Relaxed structures from a DFT study of CO adsorbed on Rh(111) precovered with 6.0 N per nm²

They can include metastable forms and reference structures, such as a clean host or a free molecule. Learned potentials proposed many of the starting structures, and made any amorphous part.

A slab (CN6ORh64), relaxed in rev-vdW-DF2 with the first 32 atoms held:
72
Lattice="10.7803 0 0 -5.3901 9.336 0 0 0 22.5" pbc="T T F"
Rh 0 1.556 6
Rh 2.695 1.556 6
Rh 5.39 1.556 6
Rh 8.085 1.556 6
Rh -1.347 3.89 6
Rh 1.347 3.89 6
Rh 4.043 3.89 6
Rh 6.738 3.89 6
Rh -2.695 6.224 6
Rh 0 6.224 6
Rh 2.695 6.224 6
Rh 5.39 6.224 6
Rh -4.043 8.558 6
Rh -1.348 8.558 6
Rh 1.348 8.558 6
Rh 4.043 8.558 6
Rh 1.347 0.778 8.2
Rh 4.043 0.778 8.2
Rh 6.738 0.778 8.2
Rh 9.433 0.778 8.2
Rh 0 3.112 8.2
Rh 2.695 3.112 8.2
Rh 5.39 3.112 8.2
Rh 8.085 3.112 8.2
Rh -1.347 5.446 8.2
Rh 1.347 5.446 8.2
Rh 4.043 5.446 8.2
Rh 6.738 5.446 8.2
Rh -2.695 7.78 8.2
Rh 0 7.78 8.2
Rh 2.695 7.78 8.2
Rh 5.39 7.78 8.2
Rh 4.038 2.343 10.329
Rh -2.694 4.666 10.332
Rh 2.698 4.66 10.334
Rh 6.735 7.004 10.333
Rh 2.687 9.334 10.33
Rh -0.005 0.011 10.391
Rh 5.385 0.004 10.374
Rh -1.34 2.326 10.391
Rh 1.363 2.341 10.379
Rh 6.745 2.332 10.372
Rh 0.002 4.669 10.361
Rh 5.397 4.67 10.418
Rh -1.365 6.99 10.357
Rh 1.348 6.997 10.38
Rh 4.043 7.007 10.374
Rh -2.692 9.334 10.37
Rh 2.706 1.505 12.615
Rh 5.412 1.582 12.597
Rh 8.095 1.566 12.601
Rh 6.763 3.846 12.611
Rh -1.3 3.878 12.608
Rh 1.308 3.92 12.615
Rh 2.726 6.244 12.606
Rh -0.022 6.252 12.629
Rh 5.361 6.268 12.604
Rh -1.323 8.524 12.629
Rh -4.036 8.619 12.608
Rh 4.042 8.567 12.598
Rh 0.064 1.599 12.719
Rh 4.051 3.9 12.724
Rh -2.728 6.211 12.713
Rh 1.328 8.549 12.81
N 8.17 0.063 13.732
N 4.065 2.209 13.72
N 8.112 4.541 13.718
N 2.584 4.761 13.717
N 6.626 7.104 13.71
N -0.095 7.718 13.827
C 0.093 1.645 14.567
O 0.116 1.675 15.717

A slab (CN6ORh64), relaxed in rev-vdW-DF2 with the first 32 atoms held:
72
Lattice="10.7803 0 0 -5.3901 9.336 0 0 0 22.5" pbc="T T F"
Rh 0 1.556 6
Rh 2.695 1.556 6
Rh 5.39 1.556 6
Rh 8.085 1.556 6
Rh -1.347 3.89 6
Rh 1.347 3.89 6
Rh 4.043 3.89 6
Rh 6.738 3.89 6
Rh -2.695 6.224 6
Rh 0 6.224 6
Rh 2.695 6.224 6
Rh 5.39 6.224 6
Rh -4.043 8.558 6
Rh -1.348 8.558 6
Rh 1.348 8.558 6
Rh 4.043 8.558 6
Rh 1.347 0.778 8.2
Rh 4.043 0.778 8.2
Rh 6.738 0.778 8.2
Rh 9.433 0.778 8.2
Rh 0 3.112 8.2
Rh 2.695 3.112 8.2
Rh 5.39 3.112 8.2
Rh 8.085 3.112 8.2
Rh -1.347 5.446 8.2
Rh 1.347 5.446 8.2
Rh 4.043 5.446 8.2
Rh 6.738 5.446 8.2
Rh -2.695 7.78 8.2
Rh 0 7.78 8.2
Rh 2.695 7.78 8.2
Rh 5.39 7.78 8.2
Rh 1.347 2.323 10.342
Rh 1.352 7.013 10.32
Rh 4.036 7.006 10.349
Rh -2.704 9.332 10.329
Rh 0.001 -0.001 10.363
Rh 5.389 0.001 10.374
Rh 4.052 2.327 10.351
Rh 6.75 2.34 10.382
Rh 9.424 2.341 10.375
Rh -2.696 4.669 10.353
Rh 0.007 4.678 10.387
Rh 2.691 4.676 10.361
Rh 5.394 4.667 10.369
Rh -1.342 7.012 10.369
Rh 6.738 6.995 10.378
Rh 2.692 9.329 10.369
Rh -0.017 1.635 12.615
Rh 2.706 1.583 12.578
Rh 5.416 1.589 12.633
Rh 1.387 3.866 12.646
Rh -2.658 6.248 12.588
Rh 2.706 6.179 12.593
Rh -0.002 6.277 12.589
Rh 5.335 6.289 12.636
Rh -1.334 8.587 12.592
Rh 1.37 8.617 12.602
Rh 4.102 8.617 12.636
Rh 8.101 1.495 12.709
Rh 4.026 3.921 12.652
Rh -1.31 3.913 12.777
Rh 6.715 3.926 12.786
Rh -4.048 8.563 12.797
N 1.37 7.021 13.639
N 2.799 0.103 13.71
N 0.12 3.08 13.82
N 5.29 3.077 13.792
N -2.688 4.818 13.768
N 5.302 7.759 13.826
C 8.094 1.394 14.551
O 8.088 1.341 15.7

A slab (CN6ORh64), relaxed in rev-vdW-DF2 with the first 32 atoms held:
72
Lattice="10.7803 0 0 -5.3901 9.336 0 0 0 22.5" pbc="T T F"
Rh 0 1.556 6
Rh 2.695 1.556 6
Rh 5.39 1.556 6
Rh 8.085 1.556 6
Rh -1.347 3.89 6
Rh 1.347 3.89 6
Rh 4.043 3.89 6
Rh 6.738 3.89 6
Rh -2.695 6.224 6
Rh 0 6.224 6
Rh 2.695 6.224 6
Rh 5.39 6.224 6
Rh -4.043 8.558 6
Rh -1.348 8.558 6
Rh 1.348 8.558 6
Rh 4.043 8.558 6
Rh 1.347 0.778 8.2
Rh 4.043 0.778 8.2
Rh 6.738 0.778 8.2
Rh 9.433 0.778 8.2
Rh 0 3.112 8.2
Rh 2.695 3.112 8.2
Rh 5.39 3.112 8.2
Rh 8.085 3.112 8.2
Rh -1.347 5.446 8.2
Rh 1.347 5.446 8.2
Rh 4.043 5.446 8.2
Rh 6.738 5.446 8.2
Rh -2.695 7.78 8.2
Rh 0 7.78 8.2
Rh 2.695 7.78 8.2
Rh 5.39 7.78 8.2
Rh 0.002 0.005 10.337
Rh 1.34 2.327 10.328
Rh 5.399 4.665 10.326
Rh 8.082 4.67 10.33
Rh 1.345 7.011 10.325
Rh -0.001 9.333 10.334
Rh 2.682 0.009 10.378
Rh 8.079 0.004 10.41
Rh 4.05 2.335 10.378
Rh 6.743 2.337 10.412
Rh 9.432 2.329 10.404
Rh -0.003 4.66 10.377
Rh 2.698 4.668 10.376
Rh -1.329 7.007 10.382
Rh 4.042 7.008 10.374
Rh 6.737 6.987 10.379
Rh 2.705 1.586 12.606
Rh 5.372 1.583 12.6
Rh -1.326 3.893 12.593
Rh 1.352 3.912 12.599
Rh 4.029 3.885 12.607
Rh 0.011 6.197 12.612
Rh 2.702 6.219 12.603
Rh 5.364 6.225 12.608
Rh -2.647 6.273 12.624
Rh -4.036 8.493 12.625
Rh 4.019 8.522 12.598
Rh -1.42 8.579 12.622
Rh 0.014 1.546 12.739
Rh 8.085 1.556 12.701
Rh 6.74 3.901 12.728
Rh 1.332 8.555 12.727
N 5.252 0.082 13.715
N 1.449 2.425 13.732
N -2.565 4.743 13.718
N 5.266 4.726 13.735
N 1.355 6.875 13.735
N 5.367 9.187 13.714
C 8.077 1.562 14.546
O 8.074 1.564 15.697

A slab (CN6ORh64), relaxed in rev-vdW-DF2 with the first 32 atoms held:
72
Lattice="10.7803 0 0 -5.3901 9.336 0 0 0 22.5" pbc="T T F"
Rh 0 1.556 6
Rh 2.695 1.556 6
Rh 5.39 1.556 6
Rh 8.085 1.556 6
Rh -1.347 3.89 6
Rh 1.347 3.89 6
Rh 4.043 3.89 6
Rh 6.738 3.89 6
Rh -2.695 6.224 6
Rh 0 6.224 6
Rh 2.695 6.224 6
Rh 5.39 6.224 6
Rh -4.043 8.558 6
Rh -1.348 8.558 6
Rh 1.348 8.558 6
Rh 4.043 8.558 6
Rh 1.347 0.778 8.2
Rh 4.043 0.778 8.2
Rh 6.738 0.778 8.2
Rh 9.433 0.778 8.2
Rh 0 3.112 8.2
Rh 2.695 3.112 8.2
Rh 5.39 3.112 8.2
Rh 8.085 3.112 8.2
Rh -1.347 5.446 8.2
Rh 1.347 5.446 8.2
Rh 4.043 5.446 8.2
Rh 6.738 5.446 8.2
Rh -2.695 7.78 8.2
Rh 0 7.78 8.2
Rh 2.695 7.78 8.2
Rh 5.39 7.78 8.2
Rh 2.693 0 10.349
Rh 6.737 2.338 10.32
Rh 9.423 2.331 10.345
Rh 2.689 4.668 10.332
Rh -1.353 7.019 10.325
Rh 8.076 0 10.376
Rh 1.35 2.327 10.377
Rh 4.053 2.341 10.377
Rh -2.687 4.665 10.368
Rh 0.003 4.677 10.374
Rh 5.389 4.669 10.374
Rh -4.03 7.011 10.374
Rh 1.342 7.004 10.364
Rh 4.045 6.992 10.357
Rh 0.005 9.333 10.425
Rh 5.388 9.33 10.368
Rh 8.104 1.529 12.585
Rh -0.037 1.61 12.633
Rh 2.738 1.599 12.593
Rh 5.389 1.582 12.591
Rh -1.31 3.88 12.636
Rh 4.071 3.927 12.598
Rh 6.757 3.96 12.611
Rh -2.672 6.165 12.607
Rh 0.036 6.243 12.569
Rh 5.447 6.25 12.642
Rh 2.693 6.253 12.593
Rh 1.405 8.537 12.705
Rh -1.349 8.565 12.722
Rh 4.063 8.578 12.652
Rh 1.348 3.881 12.813
Rh -4.067 8.61 12.806
N 6.765 2.358 13.636
N 2.801 4.758 13.72
N -1.314 6.855 13.7
N 2.708 0.176 13.774
N -0.089 3.071 13.834
N 5.311 7.735 13.809
C 1.477 8.518 14.551
O 1.516 8.509 15.7

A slab (CN6ORh64), relaxed in rev-vdW-DF2 with the first 32 atoms held:
72
Lattice="10.7803 0 0 -5.3901 9.336 0 0 0 22.5" pbc="T T F"
Rh 0 1.556 6
Rh 2.695 1.556 6
Rh 5.39 1.556 6
Rh 8.085 1.556 6
Rh -1.347 3.89 6
Rh 1.347 3.89 6
Rh 4.043 3.89 6
Rh 6.738 3.89 6
Rh -2.695 6.224 6
Rh 0 6.224 6
Rh 2.695 6.224 6
Rh 5.39 6.224 6
Rh -4.043 8.558 6
Rh -1.348 8.558 6
Rh 1.348 8.558 6
Rh 4.043 8.558 6
Rh 1.347 0.778 8.2
Rh 4.043 0.778 8.2
Rh 6.738 0.778 8.2
Rh 9.433 0.778 8.2
Rh 0 3.112 8.2
Rh 2.695 3.112 8.2
Rh 5.39 3.112 8.2
Rh 8.085 3.112 8.2
Rh -1.347 5.446 8.2
Rh 1.347 5.446 8.2
Rh 4.043 5.446 8.2
Rh 6.738 5.446 8.2
Rh -2.695 7.78 8.2
Rh 0 7.78 8.2
Rh 2.695 7.78 8.2
Rh 5.39 7.78 8.2
Rh 6.742 2.334 10.325
Rh 2.689 4.666 10.332
Rh -1.352 7.02 10.326
Rh 1.346 6.998 10.348
Rh 2.696 0.001 10.351
Rh 5.395 0.001 10.413
Rh 8.082 0 10.377
Rh 1.344 2.326 10.377
Rh 4.051 2.343 10.371
Rh 9.42 2.327 10.352
Rh -2.685 4.665 10.368
Rh 0.001 4.675 10.374
Rh 5.39 4.666 10.369
Rh -4.027 7.01 10.37
Rh 4.052 6.995 10.363
Rh -5.385 9.33 10.375
Rh -0.03 1.627 12.631
Rh 2.73 1.616 12.583
Rh 5.371 1.592 12.59
Rh -1.32 3.882 12.63
Rh 4.067 3.933 12.6
Rh 6.749 3.976 12.607
Rh -2.666 6.177 12.607
Rh 2.68 6.247 12.592
Rh 0.04 6.263 12.572
Rh 5.439 6.255 12.636
Rh 1.398 8.532 12.601
Rh 8.071 1.545 12.686
Rh -1.342 8.577 12.735
Rh 4.053 8.567 12.708
Rh 1.337 3.893 12.822
Rh -4.08 8.615 12.808
N 6.669 2.428 13.674
N 2.797 4.761 13.728
N -1.304 6.873 13.705
N 2.702 0.193 13.758
N -0.099 3.081 13.835
N 5.37 7.693 13.839
C 2.59 9.193 14.102
O 2.565 9.236 15.278

A slab (N6Rh64), relaxed in rev-vdW-DF2 with the first 32 atoms held:
70
Lattice="10.7803 0 0 -5.3901 9.336 0 0 0 22.5" pbc="T T F"
Rh 0 1.556 6
Rh 2.695 1.556 6
Rh 5.39 1.556 6
Rh 8.085 1.556 6
Rh -1.347 3.89 6
Rh 1.347 3.89 6
Rh 4.043 3.89 6
Rh 6.738 3.89 6
Rh -2.695 6.224 6
Rh 0 6.224 6
Rh 2.695 6.224 6
Rh 5.39 6.224 6
Rh -4.043 8.558 6
Rh -1.348 8.558 6
Rh 1.348 8.558 6
Rh 4.043 8.558 6
Rh 1.347 0.778 8.2
Rh 4.043 0.778 8.2
Rh 6.738 0.778 8.2
Rh 9.433 0.778 8.2
Rh 0 3.112 8.2
Rh 2.695 3.112 8.2
Rh 5.39 3.112 8.2
Rh 8.085 3.112 8.2
Rh -1.347 5.446 8.2
Rh 1.347 5.446 8.2
Rh 4.043 5.446 8.2
Rh 6.738 5.446 8.2
Rh -2.695 7.78 8.2
Rh 0 7.78 8.2
Rh 2.695 7.78 8.2
Rh 5.39 7.78 8.2
Rh 2.691 0 10.349
Rh 6.736 2.343 10.323
Rh 9.424 2.334 10.346
Rh 2.691 4.66 10.333
Rh -1.357 7.016 10.327
Rh 5.387 0.001 10.406
Rh 8.08 0.001 10.361
Rh 1.347 2.327 10.38
Rh 4.051 2.344 10.378
Rh -2.688 4.664 10.374
Rh 0.001 4.673 10.374
Rh 5.39 4.67 10.378
Rh -4.029 7.01 10.376
Rh 1.341 6.998 10.35
Rh 4.05 6.99 10.355
Rh -5.386 9.331 10.366
Rh 1.408 8.534 12.525
Rh 8.094 1.515 12.598
Rh -0.048 1.607 12.633
Rh 2.734 1.597 12.593
Rh 5.387 1.573 12.592
Rh -1.313 3.884 12.64
Rh 4.064 3.932 12.601
Rh 6.755 3.956 12.62
Rh -2.67 6.169 12.612
Rh 0.043 6.256 12.576
Rh 2.68 6.272 12.595
Rh 5.444 6.253 12.644
Rh -1.335 8.566 12.727
Rh 4.029 8.579 12.651
Rh 1.346 3.885 12.815
Rh -4.074 8.614 12.807
N 6.755 2.342 13.643
N 2.796 4.773 13.72
N -1.307 6.861 13.707
N 2.71 0.17 13.768
N -0.089 3.07 13.831
N 5.292 7.75 13.8
